Relaxed structures: Zn4Si3GeO12

Hydrostatic pressure was applied to Zn4Si3GeO12. The atoms and the lattice relaxed at each pressure.

Zn4Si3GeO12 (P-1), relaxed in HSE06 (VASP):
{"group": "P-1", "cell": {"a": 4.857, "b": 4.956, "c": 7.07, "alpha": 90.65, "beta": 90.06, "gamma": 90.11}, "sites": [["Ge", "1b", 0, 0, 0.5], ["O", "2i", 0.1038, 0.9596, 0.759], ["O", "2i", 0.1986, 0.6872, 0.4461], ["O", "2i", 0.2016, 0.7072, 0.0542], ["O", "2i", 0.2995, 0.2079, 0.0529], ["O", "2i", 0.3184, 0.2014, 0.4454], ["O", "2i", 0.3972, 0.4614, 0.7522], ["Si", "1a", 0, 0, 0], ["Si", "1e", 0.5, 0.5, 0], ["Si", "1h", 0.5, 0.5, 0.5], ["Zn", "2i", 0.0074, 0.464, 0.2445], ["Zn", "2i", 0.491, 0.9606, 0.2447]]}

Zn4Si3GeO12 (P-1), relaxed in PBEsol (VASP):
{"group": "P-1", "cell": {"a": 4.87, "b": 4.963, "c": 7.098, "alpha": 90.67, "beta": 90.06, "gamma": 90.15}, "sites": [["Ge", "1b", 0, 0, 0.5], ["O", "2i", 0.1068, 0.9559, 0.7591], ["O", "2i", 0.1969, 0.6851, 0.4445], ["O", "2i", 0.1998, 0.7058, 0.0558], ["O", "2i", 0.3013, 0.2064, 0.0542], ["O", "2i", 0.3207, 0.1998, 0.4436], ["O", "2i", 0.3949, 0.4586, 0.752], ["Si", "1a", 0, 0, 0], ["Si", "1e", 0.5, 0.5, 0], ["Si", "1h", 0.5, 0.5, 0.5], ["Zn", "2i", 0.007, 0.4635, 0.2446], ["Zn", "2i", 0.4908, 0.96, 0.2447]]}

Zn4Si3GeO12 (P-1), relaxed in r2SCAN (VASP):
{"group": "P-1", "cell": {"a": 4.863, "b": 4.96, "c": 7.08, "alpha": 90.64, "beta": 90.06, "gamma": 90.14}, "sites": [["Ge", "1b", 0, 0, 0.5], ["O", "2i", 0.1052, 0.9584, 0.759], ["O", "2i", 0.1979, 0.686, 0.4454], ["O", "2i", 0.2006, 0.7064, 0.0548], ["O", "2i", 0.3004, 0.2071, 0.0534], ["O", "2i", 0.3197, 0.2007, 0.4448], ["O", "2i", 0.3963, 0.4604, 0.7522], ["Si", "1a", 0, 0, 0], ["Si", "1e", 0.5, 0.5, 0], ["Si", "1h", 0.5, 0.5, 0.5], ["Zn", "2i", 0.0062, 0.4646, 0.2446], ["Zn", "2i", 0.4909, 0.9607, 0.2449]]}

Zn4Si3GeO12 (P-1), at 2.5 GPa, relaxed in HSE06 (VASP):
{"group": "P-1", "cell": {"a": 4.843, "b": 4.943, "c": 7.045, "alpha": 90.63, "beta": 90.06, "gamma": 90.11}, "sites": [["Ge", "1b", 0, 0, 0.5], ["O", "2i", 0.1039, 0.9598, 0.7589], ["O", "2i", 0.1985, 0.687, 0.4461], ["O", "2i", 0.2014, 0.7069, 0.0542], ["O", "2i", 0.2997, 0.2076, 0.0529], ["O", "2i", 0.3185, 0.2012, 0.4453], ["O", "2i", 0.3971, 0.4617, 0.7521], ["Si", "1a", 0, 0, 0], ["Si", "1e", 0.5, 0.5, 0], ["Si", "1h", 0.5, 0.5, 0.5], ["Zn", "2i", 0.0075, 0.4633, 0.2445], ["Zn", "2i", 0.4907, 0.9599, 0.2448]]}

Zn4Si3GeO12 (P-1), at 2.5 GPa, relaxed in PBEsol (VASP):
{"group": "P-1", "cell": {"a": 4.854, "b": 4.948, "c": 7.071, "alpha": 90.65, "beta": 90.06, "gamma": 90.14}, "sites": [["Ge", "1b", 0, 0, 0.5], ["O", "2i", 0.1069, 0.9562, 0.759], ["O", "2i", 0.1967, 0.685, 0.4444], ["O", "2i", 0.1995, 0.7055, 0.0557], ["O", "2i", 0.3015, 0.2061, 0.0542], ["O", "2i", 0.3208, 0.1995, 0.4435], ["O", "2i", 0.3949, 0.4588, 0.7519], ["Si", "1a", 0, 0, 0], ["Si", "1e", 0.5, 0.5, 0], ["Si", "1h", 0.5, 0.5, 0.5], ["Zn", "2i", 0.0071, 0.4628, 0.2447], ["Zn", "2i", 0.4906, 0.9593, 0.2448]]}

Zn4Si3GeO12 (P-1), at 2.5 GPa, relaxed in r2SCAN (VASP):
{"group": "P-1", "cell": {"a": 4.848, "b": 4.946, "c": 7.056, "alpha": 90.62, "beta": 90.06, "gamma": 90.15}, "sites": [["Ge", "1b", 0, 0, 0.5], ["O", "2i", 0.1054, 0.9586, 0.759], ["O", "2i", 0.1977, 0.6859, 0.4453], ["O", "2i", 0.2004, 0.7061, 0.0547], ["O", "2i", 0.3006, 0.2068, 0.0535], ["O", "2i", 0.3198, 0.2006, 0.4447], ["O", "2i", 0.3963, 0.4606, 0.7521], ["Si", "1a", 0, 0, 0], ["Si", "1e", 0.5, 0.5, 0], ["Si", "1h", 0.5, 0.5, 0.5], ["Zn", "2i", 0.0064, 0.4639, 0.2447], ["Zn", "2i", 0.4904, 0.9596, 0.2451]]}

Zn4Si3GeO12 (P-1), at 5 GPa, relaxed in HSE06 (VASP):
{"group": "P-1", "cell": {"a": 4.829, "b": 4.929, "c": 7.021, "alpha": 90.62, "beta": 90.06, "gamma": 90.11}, "sites": [["Ge", "1b", 0, 0, 0.5], ["O", "2i", 0.1041, 0.96, 0.7588], ["O", "2i", 0.1983, 0.6868, 0.446], ["O", "2i", 0.2012, 0.7066, 0.0542], ["O", "2i", 0.2998, 0.2073, 0.0529], ["O", "2i", 0.3187, 0.201, 0.4453], ["O", "2i", 0.3971, 0.4619, 0.752], ["Si", "1a", 0, 0, 0], ["Si", "1e", 0.5, 0.5, 0], ["Si", "1h", 0.5, 0.5, 0.5], ["Zn", "2i", 0.0077, 0.4626, 0.2446], ["Zn", "2i", 0.4905, 0.9593, 0.2448]]}

Zn4Si3GeO12 (P-1), at 5 GPa, relaxed in PBEsol (VASP):
{"group": "P-1", "cell": {"a": 4.84, "b": 4.934, "c": 7.046, "alpha": 90.63, "beta": 90.06, "gamma": 90.14}, "sites": [["Ge", "1b", 0, 0, 0.5], ["O", "2i", 0.1071, 0.9565, 0.7589], ["O", "2i", 0.1965, 0.6848, 0.4444], ["O", "2i", 0.1993, 0.7052, 0.0557], ["O", "2i", 0.3017, 0.2058, 0.0542], ["O", "2i", 0.3209, 0.1993, 0.4435], ["O", "2i", 0.3949, 0.4591, 0.7518], ["Si", "1a", 0, 0, 0], ["Si", "1e", 0.5, 0.5, 0], ["Si", "1h", 0.5, 0.5, 0.5], ["Zn", "2i", 0.0072, 0.4621, 0.2447], ["Zn", "2i", 0.4904, 0.9587, 0.2449]]}

Zn4Si3GeO12 (P-1), at 5 GPa, relaxed in r2SCAN (VASP):
{"group": "P-1", "cell": {"a": 4.833, "b": 4.933, "c": 7.032, "alpha": 90.6, "beta": 90.06, "gamma": 90.15}, "sites": [["Ge", "1b", 0, 0, 0.5], ["O", "2i", 0.1058, 0.9588, 0.7589], ["O", "2i", 0.1976, 0.6858, 0.4452], ["O", "2i", 0.2003, 0.7059, 0.0548], ["O", "2i", 0.3007, 0.2066, 0.0535], ["O", "2i", 0.3199, 0.2004, 0.4446], ["O", "2i", 0.3961, 0.461, 0.752], ["Si", "1a", 0, 0, 0], ["Si", "1e", 0.5, 0.5, 0], ["Si", "1h", 0.5, 0.5, 0.5], ["Zn", "2i", 0.0067, 0.4631, 0.2448], ["Zn", "2i", 0.4898, 0.9586, 0.2452]]}

Zn4Si3GeO12 (P-1), at 7.5 GPa, relaxed in HSE06 (VASP):
{"group": "P-1", "cell": {"a": 4.815, "b": 4.916, "c": 6.999, "alpha": 90.61, "beta": 90.06, "gamma": 90.11}, "sites": [["Ge", "1b", 0, 0, 0.5], ["O", "2i", 0.1043, 0.9601, 0.7587], ["O", "2i", 0.198, 0.6867, 0.4459], ["O", "2i", 0.201, 0.7063, 0.0541], ["O", "2i", 0.3, 0.2071, 0.053], ["O", "2i", 0.3188, 0.2007, 0.4452], ["O", "2i", 0.3971, 0.4621, 0.752], ["Si", "1a", 0, 0, 0], ["Si", "1e", 0.5, 0.5, 0], ["Si", "1h", 0.5, 0.5, 0.5], ["Zn", "2i", 0.0078, 0.462, 0.2446], ["Zn", "2i", 0.4904, 0.9587, 0.2449]]}

Zn4Si3GeO12 (P-1), at 7.5 GPa, relaxed in PBEsol (VASP):
{"group": "P-1", "cell": {"a": 4.826, "b": 4.921, "c": 7.023, "alpha": 90.61, "beta": 90.06, "gamma": 90.14}, "sites": [["Ge", "1b", 0, 0, 0.5], ["O", "2i", 0.1073, 0.9568, 0.7588], ["O", "2i", 0.1963, 0.6847, 0.4443], ["O", "2i", 0.1992, 0.7049, 0.0556], ["O", "2i", 0.3018, 0.2056, 0.0542], ["O", "2i", 0.321, 0.1991, 0.4435], ["O", "2i", 0.3948, 0.4594, 0.7518], ["Si", "1a", 0, 0, 0], ["Si", "1e", 0.5, 0.5, 0], ["Si", "1h", 0.5, 0.5, 0.5], ["Zn", "2i", 0.0074, 0.4615, 0.2448], ["Zn", "2i", 0.4902, 0.9581, 0.245]]}

Zn4Si3GeO12 (P-1), at 7.5 GPa, relaxed in r2SCAN (VASP):
{"group": "P-1", "cell": {"a": 4.82, "b": 4.92, "c": 7.012, "alpha": 90.6, "beta": 90.06, "gamma": 90.13}, "sites": [["Ge", "1b", 0, 0, 0.5], ["O", "2i", 0.1056, 0.9589, 0.7589], ["O", "2i", 0.1974, 0.6856, 0.4452], ["O", "2i", 0.2001, 0.7056, 0.0547], ["O", "2i", 0.3009, 0.2063, 0.0535], ["O", "2i", 0.3201, 0.2002, 0.4446], ["O", "2i", 0.3961, 0.4611, 0.7519], ["Si", "1a", 0, 0, 0], ["Si", "1e", 0.5, 0.5, 0], ["Si", "1h", 0.5, 0.5, 0.5], ["Zn", "2i", 0.007, 0.4627, 0.2447], ["Zn", "2i", 0.4902, 0.9583, 0.2451]]}

Zn4Si3GeO12 (P-1), at 10 GPa, relaxed in HSE06 (VASP):
{"group": "P-1", "cell": {"a": 4.803, "b": 4.904, "c": 6.978, "alpha": 90.59, "beta": 90.06, "gamma": 90.11}, "sites": [["Ge", "1b", 0, 0, 0.5], ["O", "2i", 0.1045, 0.9603, 0.7587], ["O", "2i", 0.1979, 0.6865, 0.4459], ["O", "2i", 0.2008, 0.7061, 0.0541], ["O", "2i", 0.3002, 0.2068, 0.053], ["O", "2i", 0.319, 0.2006, 0.4452], ["O", "2i", 0.397, 0.4623, 0.7519], ["Si", "1a", 0, 0, 0], ["Si", "1e", 0.5, 0.5, 0], ["Si", "1h", 0.5, 0.5, 0.5], ["Zn", "2i", 0.0079, 0.4614, 0.2447], ["Zn", "2i", 0.4902, 0.9582, 0.245]]}

Zn4Si3GeO12 (P-1), at 10 GPa, relaxed in PBEsol (VASP):
{"group": "P-1", "cell": {"a": 4.812, "b": 4.908, "c": 7.0, "alpha": 90.6, "beta": 90.05, "gamma": 90.14}, "sites": [["Ge", "1b", 0, 0, 0.5], ["O", "2i", 0.1074, 0.9571, 0.7588], ["O", "2i", 0.1962, 0.6846, 0.4443], ["O", "2i", 0.199, 0.7047, 0.0556], ["O", "2i", 0.3019, 0.2053, 0.0542], ["O", "2i", 0.3211, 0.199, 0.4435], ["O", "2i", 0.3948, 0.4597, 0.7517], ["Si", "1a", 0, 0, 0], ["Si", "1e", 0.5, 0.5, 0], ["Si", "1h", 0.5, 0.5, 0.5], ["Zn", "2i", 0.0075, 0.4609, 0.2448], ["Zn", "2i", 0.49, 0.9576, 0.245]]}

Zn4Si3GeO12 (P-1), at 10 GPa, relaxed in r2SCAN (VASP):
{"group": "P-1", "cell": {"a": 4.807, "b": 4.907, "c": 6.991, "alpha": 90.58, "beta": 90.06, "gamma": 90.13}, "sites": [["Ge", "1b", 0, 0, 0.5], ["O", "2i", 0.1058, 0.9591, 0.7588], ["O", "2i", 0.1971, 0.6854, 0.4451], ["O", "2i", 0.1999, 0.7054, 0.0547], ["O", "2i", 0.3011, 0.2061, 0.0535], ["O", "2i", 0.3203, 0.1999, 0.4445], ["O", "2i", 0.396, 0.4613, 0.7519], ["Si", "1a", 0, 0, 0], ["Si", "1e", 0.5, 0.5, 0], ["Si", "1h", 0.5, 0.5, 0.5], ["Zn", "2i", 0.0074, 0.4618, 0.2446], ["Zn", "2i", 0.4901, 0.9578, 0.2451]]}
